Relaxed surfaces of Sc4PtGe3 (Pmm2)

Miller indices refer to the conventional cell with roughly a = 3.9 Å, b = 3.9 Å, c = 10.2 Å. A slab's termination, or an adsorbate's site, needn't be the most stable one. Unless it was free, the lattice is the bulk crystal's, which may come from another functional.

A (001) slab (3 Ge, 1 Pt and 4 Sc atoms), relaxed in RPBE with the first 4 atoms held:
8
Lattice="3.9221 0 0 0 3.9488 0 0 0 22.861" pbc="T T F"
Sc 0 1.974 6.334
Ge 1.961 0 6.555
Pt 0 0 8.504
Sc 1.961 1.974 9.009
Sc 0 0 11.261
Ge 1.961 1.974 11.877
Ge 0 1.974 13.841
Sc 1.961 0 14.009

A (001) slab with H added as an adsorbate (12 Ge, 1 H, 4 Pt and 16 Sc atoms), relaxed in RPBE with the first 16 atoms held:
33
Lattice="0 7.8975 0 -7.8443 -3.9488 0 0 0 22.861" pbc="T T F"
Sc -3.922 -1.974 6.334
Sc -3.922 1.974 6.334
Sc 0 1.974 6.334
Sc 0 5.923 6.334
Ge -5.883 0 6.555
Ge -1.961 0 6.555
Ge -5.883 3.949 6.555
Ge -1.961 3.949 6.555
Pt -3.922 0 8.504
Pt 0 0 8.504
Pt -3.922 3.949 8.504
Pt 0 3.949 8.504
Sc -5.883 -1.974 9.009
Sc -5.883 1.974 9.009
Sc -1.961 1.974 9.009
Sc -1.961 5.923 9.009
Sc -7.839 0.01 11.249
Sc -3.927 0.01 11.249
Sc -7.839 3.939 11.249
Sc -3.927 3.939 11.249
Ge -5.883 -1.974 11.877
Ge -5.883 1.974 11.942
Ge -1.971 1.974 11.858
Ge -1.951 5.923 11.858
Ge -0.093 1.974 13.7
Ge -3.83 5.923 13.7
Ge -7.794 1.974 13.914
Ge -3.972 1.974 13.914
Sc -1.961 0 13.993
Sc -1.961 3.949 13.993
Sc -5.883 -0.108 14.116
Sc -5.883 4.057 14.116
H -5.883 -1.974 15.121

A (001) slab with H added as an adsorbate (12 Ge, 1 H, 4 Pt and 16 Sc atoms), relaxed in RPBE with the first 16 atoms held:
33
Lattice="0 7.8975 0 -7.8443 -3.9488 0 0 0 22.861" pbc="T T F"
Sc -3.922 -1.974 6.334
Sc -3.922 1.974 6.334
Sc 0 1.974 6.334
Sc 0 5.923 6.334
Ge -5.883 0 6.555
Ge -1.961 0 6.555
Ge -5.883 3.949 6.555
Ge -1.961 3.949 6.555
Pt -3.922 0 8.504
Pt 0 0 8.504
Pt -3.922 3.949 8.504
Pt 0 3.949 8.504
Sc -5.883 -1.974 9.009
Sc -5.883 1.974 9.009
Sc -1.961 1.974 9.009
Sc -1.961 5.923 9.009
Sc -7.843 0 11.252
Sc -3.923 0 11.252
Sc -7.836 3.949 11.256
Sc -3.93 3.949 11.256
Ge -5.883 -1.981 11.892
Ge -5.883 1.981 11.892
Ge -1.961 1.974 11.872
Ge -1.961 5.923 11.872
Ge -3.908 -1.965 13.765
Ge -3.908 1.965 13.765
Ge -0.014 1.984 13.765
Ge -0.014 5.914 13.765
Sc -5.883 0 14.013
Sc -1.952 0 14.026
Sc -1.97 3.949 14.026
Sc -5.883 3.949 14.246
H -5.883 3.949 16.121

A (001) slab with NH2 added as an adsorbate (12 Ge, 2 H, 1 N, 4 Pt and 16 Sc atoms), relaxed in RPBE with the first 16 atoms held:
35
Lattice="0 7.8975 0 -7.8443 -3.9488 0 0 0 22.861" pbc="T T F"
Sc -3.922 -1.974 6.334
Sc -3.922 1.974 6.334
Sc 0 1.974 6.334
Sc 0 5.923 6.334
Ge -5.883 0 6.555
Ge -1.961 0 6.555
Ge -5.883 3.949 6.555
Ge -1.961 3.949 6.555
Pt -3.922 0 8.504
Pt 0 0 8.504
Pt -3.922 3.949 8.504
Pt 0 3.949 8.504
Sc -5.883 -1.974 9.009
Sc -5.883 1.974 9.009
Sc -1.961 1.974 9.009
Sc -1.961 5.923 9.009
Sc -7.833 0.012 11.249
Sc -7.833 3.937 11.249
Sc -3.94 0.016 11.253
Sc -3.94 3.932 11.253
Ge -1.98 1.974 11.831
Ge -1.947 5.923 11.836
Ge -5.885 -1.975 11.875
Ge -5.889 1.974 12.01
Ge -0.126 1.975 13.595
Ge -3.806 5.923 13.598
Sc -1.971 0.006 13.987
Ge -7.786 1.975 13.952
Ge -4.01 1.975 13.985
Sc -1.97 3.943 13.987
Sc -5.89 -0.186 14.241
Sc -5.89 4.136 14.241
N -5.891 -1.974 15.734
H -6.713 -1.974 16.35
H -5.071 -1.974 16.353

A (001) slab with NH2 added as an adsorbate (12 Ge, 2 H, 1 N, 4 Pt and 16 Sc atoms), relaxed in RPBE with the first 16 atoms held:
35
Lattice="0 7.8975 0 -7.8443 -3.9488 0 0 0 22.861" pbc="T T F"
Sc -3.922 -1.974 6.334
Sc -3.922 1.974 6.334
Sc 0 1.974 6.334
Sc 0 5.923 6.334
Ge -5.883 0 6.555
Ge -1.961 0 6.555
Ge -5.883 3.949 6.555
Ge -1.961 3.949 6.555
Pt -3.922 0 8.504
Pt 0 0 8.504
Pt -3.922 3.949 8.504
Pt 0 3.949 8.504
Sc -5.883 -1.974 9.009
Sc -5.883 1.974 9.009
Sc -1.961 1.974 9.009
Sc -1.961 5.923 9.009
Sc -7.843 -0.003 11.251
Sc -3.916 -0.003 11.26
Sc -0.006 0.002 11.26
Sc -3.923 3.952 11.252
Ge -5.883 -1.975 11.867
Ge -5.883 1.974 11.868
Ge -1.962 1.961 11.898
Ge -1.96 5.936 11.898
Ge -7.83 -1.962 13.77
Ge -7.824 1.961 13.76
Ge -3.943 1.987 13.761
Ge -3.937 5.911 13.772
Sc -5.878 0 14.02
Sc -5.889 3.948 14.02
Sc -1.961 3.948 13.983
Sc -1.96 0 14.329
N -1.954 0 16.364
H -2.286 -0.748 16.974
H -1.617 0.747 16.973
